Relaxed structures: I41/a HfGeO4(001) on Pmn21 AgCd2GaS4(100)

2 cells of HfGeO4(001) on 1 of AgCd2GaS4(100), with [1-10] along [001]; the film is strained by +0.7% and −3.5% in the plane and +1.2% along its normal. The learned potential PET-MAD placed the film on the substrate, for up to three pairs of terminations. DFT then relaxed up to 6 Å on each side of the interface, with the rest of the substrate held and the rest of the film rigid, and the same atoms of each slab alone.

The interface (6 Ag, 12 Cd, 6 Ga, 14 Ge, 14 Hf, 56 O and 24 S atoms), relaxed in r2SCAN+rVV10:
132
Lattice="6.6091 0 0 0 6.9023 0 0 0 56" pbc="T T F"
S 2.684 4.896 6.868
S 5.941 2.275 7.427
Cd 0.461 4.504 7.723
Cd 3.536 2.828 7.796
Ag 3.234 5.634 9.213
Ga 0.045 1.249 9.309
S 2.342 1.209 9.305
S 5.837 6.006 9.319
S 5.892 2.262 11.223
Cd 0.034 4.694 11.327
Cd 3.35 2.215 11.385
S 2.581 4.654 11.483
S 2.542 0.928 13.384
Ag 0.008 1.112 13.384
Ga 3.316 5.688 13.384
S 5.591 5.676 13.384
S 2.567 4.667 15.281
Cd 3.335 2.244 15.396
Cd 0.03 4.659 15.441
S 5.872 2.236 15.556
Ga 0.011 1.214 17.452
S 2.287 1.226 17.452
Ag 3.312 5.79 17.452
S 5.847 5.974 17.452
S 5.872 2.236 19.348
Cd 3.335 2.244 19.508
Cd 0.03 4.659 19.463
S 2.567 4.667 19.623
S 2.542 0.928 21.52
Ag 0.008 1.112 21.52
Ga 3.316 5.688 21.52
S 5.591 5.676 21.52
S 2.567 4.667 23.416
Cd 3.335 2.244 23.531
Cd 0.03 4.659 23.576
S 5.872 2.236 23.691
Ga 0.025 1.202 25.555
S 2.297 1.213 25.604
S 5.837 5.97 25.586
Ag 3.282 5.749 25.651
S 5.817 2.325 27.353
Cd 0.123 4.682 27.56
Cd 3.33 2.115 27.751
S 2.601 4.54 27.835
Ag 0.111 0.884 29.09
Ga 3.461 5.738 29.539
S 5.657 5.621 29.615
S 2.499 0.82 29.702
O 0.548 1.994 31.426
O 3.662 5.228 31.427
O 4.151 2.374 31.499
O 0.859 5.588 31.539
Ge 5.656 2.062 32.302
Hf 5.636 5.453 32.316
Hf 2.37 1.958 32.352
Ge 2.273 5.421 32.489
O 5.39 0.455 33.061
O 2.604 0.101 33.215
O 5.888 3.582 33.22
O 2.099 3.844 33.256
O 0.957 1.805 34.13
O 4.238 5.273 34.1
O 0.407 5.631 34.138
O 3.709 2.144 34.163
Ge 0.691 0.272 34.946
Ge 3.984 3.716 34.918
Hf 3.986 0.267 35.011
Hf 0.677 3.705 35.012
O 5.84 0.6 35.854
O 5.426 3.394 35.871
O 2.543 4.048 35.873
O 2.137 6.834 35.877
O 3.785 1.641 36.789
O 0.888 2.322 36.775
O 0.478 5.104 36.78
O 4.196 5.78 36.775
Hf 5.64 1.988 37.639
Hf 2.336 5.439 37.639
Ge 2.335 1.988 37.708
Ge 5.64 5.439 37.708
O 5.944 0.065 38.533
O 2.022 0.461 38.532
O 2.639 3.516 38.533
O 5.327 3.912 38.532
O 4.29 1.79 39.409
O 0.372 2.187 39.411
O 0.985 5.241 39.409
O 3.677 5.638 39.411
Ge 3.987 0.263 40.237
Ge 0.682 3.714 40.237
Hf 0.683 0.262 40.305
Hf 3.988 3.713 40.305
O 2.551 0.613 41.174
O 2.119 3.363 41.173
O 5.855 4.064 41.174
O 5.423 6.814 41.173
O 0.467 1.639 42.059
O 4.203 2.336 42.057
O 3.772 5.09 42.059
O 0.899 5.787 42.057
Hf 2.336 1.988 42.928
Hf 5.64 5.439 42.928
Ge 5.64 1.988 42.996
Ge 2.335 5.439 42.996
O 2.639 0.065 43.822
O 5.327 0.461 43.821
O 5.944 3.516 43.822
O 2.022 3.912 43.821
O 0.983 1.803 44.722
O 3.681 2.174 44.723
O 4.287 5.254 44.722
O 0.376 5.625 44.723
Ge 0.68 0.264 45.538
Ge 3.985 3.715 45.538
Hf 3.986 0.263 45.603
Hf 0.681 3.715 45.603
O 5.827 0.609 46.436
O 5.447 3.367 46.435
O 2.522 4.06 46.436
O 2.143 6.818 46.435
O 3.771 1.713 47.433
O 0.896 2.261 47.433
O 0.466 5.164 47.433
O 4.201 5.712 47.433
Hf 5.637 1.988 48.169
Hf 2.332 5.44 48.169
Ge 2.334 1.988 48.44
Ge 5.638 5.439 48.44
O 5.771 0.165 49.144
O 2.2 0.359 49.143
O 2.466 3.616 49.144
O 5.505 3.811 49.143

The strained slab of I41/a HfGeO4(001) alone (14 Ge, 14 Hf and 56 O atoms), relaxed in r2SCAN+rVV10:
84
Lattice="6.6091 0 0 0 6.9023 0 0 0 32" pbc="T T F"
O 0.595 1.851 7.136
O 4.072 2.101 7.136
O 3.9 5.302 7.136
O 0.768 5.552 7.136
Ge 5.638 1.976 7.919
Ge 2.334 5.427 7.919
Hf 2.333 1.976 8.15
Hf 5.638 5.427 8.149
O 2.546 0.037 8.861
O 5.426 0.464 8.861
O 5.851 3.488 8.861
O 2.121 3.915 8.861
O 0.995 1.812 9.884
O 3.672 2.14 9.885
O 4.3 5.263 9.884
O 0.368 5.592 9.885
Ge 0.682 0.251 10.648
Ge 3.986 3.702 10.648
Hf 3.987 0.25 10.726
Hf 0.682 3.702 10.726
O 5.841 0.587 11.578
O 5.436 3.365 11.578
O 2.537 4.038 11.578
O 2.132 6.816 11.578
O 3.783 1.633 12.503
O 0.887 2.32 12.503
O 0.478 5.084 12.503
O 4.191 5.771 12.503
Ge 2.335 1.976 13.428
Hf 5.64 1.976 13.359
Hf 2.335 5.428 13.359
Ge 5.639 5.427 13.428
O 5.944 0.053 14.253
O 2.022 0.449 14.252
O 2.639 3.504 14.253
O 5.327 3.9 14.252
O 4.29 1.778 15.129
O 0.372 2.175 15.131
O 0.985 5.229 15.129
O 3.677 5.626 15.131
Hf 0.683 0.25 16.025
Ge 3.987 0.251 15.957
Ge 0.682 3.702 15.957
Hf 3.988 3.702 16.025
O 2.551 0.601 16.894
O 2.119 3.351 16.893
O 5.855 4.052 16.894
O 5.423 6.802 16.893
O 0.467 1.627 17.778
O 4.203 2.324 17.776
O 3.772 5.078 17.778
O 0.899 5.775 17.776
Hf 2.335 1.976 18.648
Hf 5.64 5.428 18.648
Ge 5.639 1.976 18.716
Ge 2.335 5.427 18.716
O 2.639 0.053 19.541
O 5.327 0.449 19.541
O 5.944 3.504 19.541
O 2.022 3.9 19.541
O 0.983 1.791 20.442
O 3.681 2.162 20.442
O 4.287 5.242 20.442
O 0.376 5.614 20.442
Ge 0.68 0.252 21.258
Hf 3.985 0.252 21.323
Hf 0.681 3.703 21.323
Ge 3.985 3.703 21.258
O 5.827 0.597 22.155
O 5.447 3.355 22.155
O 2.522 4.048 22.155
O 2.143 6.806 22.155
O 3.77 1.701 23.153
O 0.896 2.249 23.153
O 0.466 5.152 23.153
O 4.201 5.7 23.153
Hf 5.637 1.977 23.889
Hf 2.332 5.428 23.889
Ge 2.334 1.976 24.16
Ge 5.638 5.428 24.16
O 5.771 0.153 24.864
O 2.2 0.347 24.863
O 2.466 3.605 24.864
O 5.505 3.799 24.863

The interface (6 Ag, 12 Cd, 6 Ga, 14 Ge, 14 Hf, 56 O and 24 S atoms), relaxed in r2SCAN+rVV10:
132
Lattice="6.6091 0 0 0 6.9023 0 0 0 56" pbc="T T F"
S 2.26 1.436 6.876
S 5.91 5.937 6.972
Ga 0.283 0.88 7.603
Ag 3.529 6.31 7.585
Cd 3.299 2.227 9.028
Cd 0.031 4.655 9.005
S 5.863 2.232 9.055
S 2.572 4.667 9.259
S 2.583 0.946 11.125
S 5.599 5.622 11.128
Ag 0.047 1.029 11.217
Ga 3.32 5.684 11.152
S 2.567 4.667 13.043
Cd 3.335 2.244 13.159
Cd 0.03 4.659 13.203
S 5.872 2.236 13.319
Ga 0.011 1.214 15.215
S 2.287 1.226 15.215
Ag 3.312 5.79 15.215
S 5.847 5.974 15.215
S 5.872 2.236 17.111
Cd 0.03 4.659 17.226
Cd 3.335 2.244 17.271
S 2.567 4.667 17.386
S 2.542 0.928 19.282
Ag 0.008 1.112 19.282
Ga 3.316 5.688 19.282
S 5.591 5.676 19.282
S 2.567 4.667 21.178
Cd 3.335 2.244 21.294
Cd 0.03 4.659 21.338
S 5.872 2.236 21.454
Ga 0.011 1.214 23.35
S 2.287 1.226 23.35
Ag 3.312 5.79 23.35
S 5.847 5.974 23.35
S 5.862 2.27 25.218
Cd 3.33 2.208 25.412
Cd 0.044 4.698 25.381
S 2.583 4.635 25.512
Ag 6.582 1.057 27.3
S 2.509 0.858 27.39
Ga 3.341 5.637 27.416
S 5.617 5.615 27.49
Cd 3.537 2.288 29.138
Cd 0.166 4.297 29.319
S 2.616 4.614 29.286
S 5.918 1.987 29.585
O 0.552 5.722 31.348
O 3.814 2.251 31.461
O 4.123 6.113 31.453
O 0.958 2.788 31.56
Hf 5.715 2.403 32.296
Ge 5.657 5.895 32.256
Ge 2.396 2.443 32.435
Hf 2.365 5.854 32.375
O 5.943 0.521 33.13
O 5.435 4.326 33.084
O 2.097 0.848 33.168
O 2.666 4.005 33.245
O 4.301 2.242 34.099
O 0.43 2.589 34.146
O 1 5.689 34.116
O 3.742 6.056 34.139
Ge 4.037 0.703 34.924
Ge 0.737 4.142 34.926
Hf 0.728 0.689 34.992
Hf 4.041 4.153 34.992
O 5.486 0.366 35.848
O 2.583 1.035 35.849
O 5.894 4.486 35.843
O 2.185 3.818 35.864
O 0.529 2.08 36.77
O 4.247 2.756 36.757
O 3.835 5.535 36.768
O 0.939 6.211 36.761
Hf 2.386 2.422 37.625
Hf 5.691 5.873 37.625
Ge 5.691 2.422 37.694
Ge 2.386 5.873 37.694
O 2.691 0.499 38.519
O 5.378 0.895 38.518
O 5.995 3.95 38.519
O 2.073 4.346 38.518
O 1.036 2.224 39.395
O 3.728 2.621 39.397
O 4.341 5.675 39.395
O 0.423 6.072 39.397
Ge 0.734 0.697 40.223
Ge 4.038 4.148 40.223
Hf 4.039 0.696 40.291
Hf 0.734 4.147 40.291
O 2.17 0.346 41.159
O 5.906 1.046 41.16
O 5.474 3.797 41.159
O 2.602 4.498 41.16
O 3.823 2.073 42.044
O 0.95 2.77 42.043
O 0.518 5.524 42.044
O 4.254 6.221 42.043
Hf 5.691 2.422 42.914
Hf 2.386 5.873 42.914
Ge 2.386 2.422 42.982
Ge 5.691 5.873 42.982
O 5.995 0.499 43.808
O 2.073 0.895 43.807
O 2.691 3.95 43.808
O 5.378 4.346 43.807
O 4.338 2.237 44.708
O 0.427 2.608 44.709
O 1.034 5.688 44.708
O 3.732 6.059 44.709
Ge 4.036 0.698 45.524
Ge 0.731 4.149 45.524
Hf 0.732 0.697 45.589
Hf 4.037 4.149 45.589
O 5.498 0.35 46.421
O 2.573 1.043 46.422
O 2.194 3.801 46.421
O 5.878 4.494 46.422
O 0.517 2.147 47.419
O 4.252 2.695 47.419
O 3.822 5.598 47.419
O 0.947 6.146 47.419
Hf 2.383 2.422 48.155
Hf 5.688 5.874 48.155
Ge 5.689 2.422 48.426
Ge 2.385 5.873 48.426
O 2.517 0.599 49.13
O 5.556 0.793 49.129
O 5.822 4.051 49.13
O 2.251 4.245 49.129
